Relaxed structures: Fm-3m YN(100) on Fm-3m CaO(100)

1 cell of YN(100) on 1 of CaO(100), with [01-1] along [011]; the film is strained by −1.9% and −1.9% in the plane and +1.0% along its normal. The learned potential PET-MAD placed the film on the substrate, for up to three pairs of terminations. DFT then relaxed up to 6 Å on each side of the interface, with the rest of the substrate held and the rest of the film rigid, and the same atoms of each slab alone.

The interface (8 Ca, 10 N, 8 O and 10 Y atoms), relaxed in r2SCAN+rVV10:
36
Lattice="3.3892 0 0 0 3.3892 0 0 0 56" pbc="T T F"
Ca 1.695 1.692 7.344
O 3.389 3.386 7.375
O 1.694 1.694 9.72
Ca 0.001 3.388 9.71
O 0 0 12.102
Ca 1.695 1.695 12.102
Ca 0 0 14.499
O 1.695 1.695 14.499
O 0 0 16.895
Ca 1.695 1.695 16.895
Ca 0 0 19.292
O 1.695 1.695 19.292
O 0.001 0.001 21.672
Ca 1.696 1.695 21.677
Ca 0.003 0.001 24.065
O 1.696 1.696 24.084
N 0.001 0.002 26.53
Y 1.699 1.697 26.511
Y 0.005 0.001 28.966
N 1.697 1.697 28.959
N 0.004 0.002 31.434
Y 1.698 1.697 31.434
Y 0.004 0.002 33.902
N 1.698 1.697 33.902
N 0.004 0.002 36.37
Y 1.698 1.697 36.37
Y 0.004 0.002 38.839
N 1.698 1.697 38.839
N 0.004 0.002 41.307
Y 1.698 1.697 41.307
Y 0.004 0.002 43.776
N 1.698 1.697 43.776
Y 1.701 1.697 46.248
N 0 0.002 46.264
N 1.695 1.694 48.612
Y 0.004 0 48.661

The strained slab of Fm-3m YN(100) alone (10 N and 10 Y atoms), relaxed in r2SCAN+rVV10:
20
Lattice="3.3892 0 0 0 3.3892 0 0 0 35.84" pbc="T T F"
N 0.003 0.001 6.912
Y 1.7 1.695 6.862
Y 0.007 0.002 9.275
N 1.698 1.698 9.259
N 0.006 0.004 11.751
Y 1.701 1.698 11.751
Y 0.006 0.004 14.219
N 1.701 1.698 14.219
N 0.006 0.004 16.688
Y 1.701 1.698 16.688
Y 0.006 0.004 19.156
N 1.701 1.698 19.156
N 0.006 0.004 21.625
Y 1.701 1.698 21.625
Y 0.006 0.004 24.093
N 1.701 1.698 24.093
N 0.002 0.003 26.581
Y 1.703 1.698 26.566
N 1.697 1.696 28.929
Y 0.006 0.002 28.978
